Relaxed structures: HfZr3Au2

In HfZr3Au2, every Au atom was replaced by Cu, Pd or Ag. Each began in the structure of HfZr3Au2, and the atoms and the lattice relaxed within its symmetry.

HfZr3Au2 (P4mm), relaxed in vdW-DF3-opt1 (Quantum ESPRESSO):
{"group": "P4mm", "cell": {"a": 3.263, "c": 11.521}, "sites": [["Au", "1a", 0, 0, 0.6611], ["Au", "1b", 0.5, 0.5, 0.1517], ["Hf", "1a", 0, 0, 0.9998], ["Zr", "1a", 0, 0, 0.3195], ["Zr", "1b", 0.5, 0.5, 0.5004], ["Zr", "1b", 0.5, 0.5, 0.8238]]}

HfZr3Au2 (P4mm), relaxed in r2SCAN+D3(BJ)-ATM (our DFT code):
{"group": "P4mm", "cell": {"a": 3.271, "c": 11.636}, "sites": [["Au", "1a", 0, 0, 0.6606], ["Au", "1b", 0.5, 0.5, 0.1516], ["Hf", "1a", 0, 0, 0.0004], ["Zr", "1a", 0, 0, 0.3192], ["Zr", "1b", 0.5, 0.5, 0.501], ["Zr", "1b", 0.5, 0.5, 0.8236]]}

HfZr3Au2 (P4mm), relaxed in HISS (our DFT code):
{"group": "P4mm", "cell": {"a": 3.266, "c": 11.796}, "sites": [["Au", "1a", 0, 0, 0.6595], ["Au", "1b", 0.5, 0.5, 0.1532], ["Hf", "1a", 0, 0, 0.9992], ["Zr", "1a", 0, 0, 0.3206], ["Zr", "1b", 0.5, 0.5, 0.4998], ["Zr", "1b", 0.5, 0.5, 0.8241]]}

HfZr3Cu2 (P4mm), relaxed in vdW-DF3-opt1 (Quantum ESPRESSO):
{"group": "P4mm", "cell": {"a": 3.178, "c": 11.024}, "sites": [["Cu", "1a", 0, 0, 0.6605], ["Cu", "1b", 0.5, 0.5, 0.1527], ["Hf", "1a", 0, 0, 0.0066], ["Zr", "1a", 0, 0, 0.3127], ["Zr", "1b", 0.5, 0.5, 0.5068], ["Zr", "1b", 0.5, 0.5, 0.8171]]}

HfZr3Cu2 (P4mm), relaxed in vdW-DF-cx (VASP):
{"group": "P4mm", "cell": {"a": 3.184, "c": 11.04}, "sites": [["Cu", "1a", 0, 0, 0.6604], ["Cu", "1b", 0.5, 0.5, 0.1533], ["Hf", "1a", 0, 0, 0.0063], ["Zr", "1a", 0, 0, 0.313], ["Zr", "1b", 0.5, 0.5, 0.5064], ["Zr", "1b", 0.5, 0.5, 0.8171]]}

HfZr3Cu2 (P4mm), relaxed in r2SCAN+D3(BJ)-ATM (our DFT code):
{"group": "P4mm", "cell": {"a": 3.19, "c": 11.146}, "sites": [["Cu", "1a", 0, 0, 0.6603], ["Cu", "1b", 0.5, 0.5, 0.1526], ["Hf", "1a", 0, 0, 0.0065], ["Zr", "1a", 0, 0, 0.313], ["Zr", "1b", 0.5, 0.5, 0.5065], ["Zr", "1b", 0.5, 0.5, 0.8175]]}

HfZr3Cu2 (P4mm), relaxed in HISS (our DFT code):
{"group": "P4mm", "cell": {"a": 3.21, "c": 11.319}, "sites": [["Cu", "1a", 0, 0, 0.66], ["Cu", "1b", 0.5, 0.5, 0.1547], ["Hf", "1a", 0, 0, 0.0037], ["Zr", "1a", 0, 0, 0.3153], ["Zr", "1b", 0.5, 0.5, 0.5036], ["Zr", "1b", 0.5, 0.5, 0.8191]]}

HfZr3Pd2 (P4mm), relaxed in vdW-DF3-opt1 (Quantum ESPRESSO):
{"group": "P4mm", "cell": {"a": 3.296, "c": 10.696}, "sites": [["Hf", "1a", 0, 0, 0.0037], ["Pd", "1a", 0, 0, 0.6597], ["Pd", "1b", 0.5, 0.5, 0.1548], ["Zr", "1a", 0, 0, 0.3155], ["Zr", "1b", 0.5, 0.5, 0.5033], ["Zr", "1b", 0.5, 0.5, 0.8194]]}

HfZr3Pd2 (P4mm), relaxed in r2SCAN+D3(BJ)-ATM (our DFT code):
{"group": "P4mm", "cell": {"a": 3.307, "c": 10.783}, "sites": [["Hf", "1a", 0, 0, 0.0038], ["Pd", "1a", 0, 0, 0.6595], ["Pd", "1b", 0.5, 0.5, 0.1551], ["Zr", "1a", 0, 0, 0.3155], ["Zr", "1b", 0.5, 0.5, 0.5033], ["Zr", "1b", 0.5, 0.5, 0.8193]]}

HfZr3Ag2 (P4mm), relaxed in PBEsol (our DFT code):
{"group": "P4mm", "cell": {"a": 3.213, "c": 11.867}, "sites": [["Ag", "1a", 0, 0, 0.6608], ["Ag", "1b", 0.5, 0.5, 0.1548], ["Hf", "1a", 0, 0, 0.9971], ["Zr", "1a", 0, 0, 0.3212], ["Zr", "1b", 0.5, 0.5, 0.4974], ["Zr", "1b", 0.5, 0.5, 0.8251]]}

HfZr3Ag2 (P4mm), relaxed in vdW-DF3-opt1 (Quantum ESPRESSO):
{"group": "P4mm", "cell": {"a": 3.218, "c": 11.884}, "sites": [["Ag", "1a", 0, 0, 0.6611], ["Ag", "1b", 0.5, 0.5, 0.1541], ["Hf", "1a", 0, 0, 0.9971], ["Zr", "1a", 0, 0, 0.3212], ["Zr", "1b", 0.5, 0.5, 0.4972], ["Zr", "1b", 0.5, 0.5, 0.8257]]}

HfZr3Ag2 (P4mm), relaxed in vdW-DF-cx (VASP):
{"group": "P4mm", "cell": {"a": 3.218, "c": 11.857}, "sites": [["Ag", "1a", 0, 0, 0.661], ["Ag", "1b", 0.5, 0.5, 0.1544], ["Hf", "1a", 0, 0, 0.9973], ["Zr", "1a", 0, 0, 0.321], ["Zr", "1b", 0.5, 0.5, 0.4974], ["Zr", "1b", 0.5, 0.5, 0.8253]]}

HfZr3Ag2 (P4mm), relaxed in r2SCAN+D3(BJ)-ATM (our DFT code):
{"group": "P4mm", "cell": {"a": 3.237, "c": 11.949}, "sites": [["Ag", "1a", 0, 0, 0.6608], ["Ag", "1b", 0.5, 0.5, 0.1543], ["Hf", "1a", 0, 0, 0.9973], ["Zr", "1a", 0, 0, 0.3212], ["Zr", "1b", 0.5, 0.5, 0.4971], ["Zr", "1b", 0.5, 0.5, 0.8257]]}

HfZr3Ag2 (P4mm), relaxed in HSE06 (our DFT code):
{"group": "P4mm", "cell": {"a": 3.247, "c": 12.104}, "sites": [["Ag", "1a", 0, 0, 0.6603], ["Ag", "1b", 0.5, 0.5, 0.1557], ["Hf", "1a", 0, 0, 0.9956], ["Zr", "1a", 0, 0, 0.323], ["Zr", "1b", 0.5, 0.5, 0.4955], ["Zr", "1b", 0.5, 0.5, 0.8262]]}

HfZr3Ag2 (P4mm), relaxed in HISS (our DFT code):
{"group": "P4mm", "cell": {"a": 3.25, "c": 12.122}, "sites": [["Ag", "1a", 0, 0, 0.6604], ["Ag", "1b", 0.5, 0.5, 0.1556], ["Hf", "1a", 0, 0, 0.9955], ["Zr", "1a", 0, 0, 0.323], ["Zr", "1b", 0.5, 0.5, 0.4955], ["Zr", "1b", 0.5, 0.5, 0.8264]]}

HfZr3Cu2 (P4mm), held on the lattice of HfZr3Au2, relaxed in r2SCAN (our DFT code):
{"group": "P4mm", "cell": {"a": 3.281, "c": 11.671}, "sites": [["Cu", "1a", 0, 0, 0.66], ["Cu", "1b", 0.5, 0.5, 0.1504], ["Hf", "1a", 0, 0, 0.006], ["Zr", "1a", 0, 0, 0.3144], ["Zr", "1b", 0.5, 0.5, 0.5058], ["Zr", "1b", 0.5, 0.5, 0.8197]]}

HfZr3Cu2 (P4mm), held on the lattice of HfZr3Au2, relaxed in PBEsol (our DFT code):
{"group": "P4mm", "cell": {"a": 3.254, "c": 11.52}, "sites": [["Cu", "1a", 0, 0, 0.6601], ["Cu", "1b", 0.5, 0.5, 0.1518], ["Hf", "1a", 0, 0, 0.0059], ["Zr", "1a", 0, 0, 0.314], ["Zr", "1b", 0.5, 0.5, 0.506], ["Zr", "1b", 0.5, 0.5, 0.8186]]}

HfZr3Cu2 (P4mm), held on the lattice of HfZr3Au2, relaxed in vdW-DF3-opt1 (Quantum ESPRESSO):
{"group": "P4mm", "cell": {"a": 3.263, "c": 11.517}, "sites": [["Cu", "1a", 0, 0, 0.6603], ["Cu", "1b", 0.5, 0.5, 0.1506], ["Hf", "1a", 0, 0, 0.0061], ["Zr", "1a", 0, 0, 0.314], ["Zr", "1b", 0.5, 0.5, 0.5062], ["Zr", "1b", 0.5, 0.5, 0.8192]]}

HfZr3Cu2 (P4mm), held on the lattice of HfZr3Au2, relaxed in vdW-DF-cx (VASP):
{"group": "P4mm", "cell": {"a": 3.262, "c": 11.505}, "sites": [["Cu", "1a", 0, 0, 0.6603], ["Cu", "1b", 0.5, 0.5, 0.1517], ["Hf", "1a", 0, 0, 0.0057], ["Zr", "1a", 0, 0, 0.3141], ["Zr", "1b", 0.5, 0.5, 0.5056], ["Zr", "1b", 0.5, 0.5, 0.819]]}

HfZr3Cu2 (P4mm), held on the lattice of HfZr3Au2, relaxed in r2SCAN+D3(BJ)-ATM (our DFT code):
{"group": "P4mm", "cell": {"a": 3.271, "c": 11.636}, "sites": [["Cu", "1a", 0, 0, 0.66], ["Cu", "1b", 0.5, 0.5, 0.1507], ["Hf", "1a", 0, 0, 0.0061], ["Zr", "1a", 0, 0, 0.3142], ["Zr", "1b", 0.5, 0.5, 0.5059], ["Zr", "1b", 0.5, 0.5, 0.8195]]}

HfZr3Cu2 (P4mm), held on the lattice of HfZr3Au2, relaxed in HSE06 (our DFT code):
{"group": "P4mm", "cell": {"a": 3.27, "c": 11.772}, "sites": [["Cu", "1a", 0, 0, 0.6597], ["Cu", "1b", 0.5, 0.5, 0.1538], ["Hf", "1a", 0, 0, 0.0029], ["Zr", "1a", 0, 0, 0.3168], ["Zr", "1b", 0.5, 0.5, 0.5024], ["Zr", "1b", 0.5, 0.5, 0.8207]]}

HfZr3Cu2 (P4mm), held on the lattice of HfZr3Au2, relaxed in HISS (our DFT code):
{"group": "P4mm", "cell": {"a": 3.266, "c": 11.8}, "sites": [["Cu", "1a", 0, 0, 0.6601], ["Cu", "1b", 0.5, 0.5, 0.1539], ["Hf", "1a", 0, 0, 0.0024], ["Zr", "1a", 0, 0, 0.317], ["Zr", "1b", 0.5, 0.5, 0.5017], ["Zr", "1b", 0.5, 0.5, 0.8213]]}
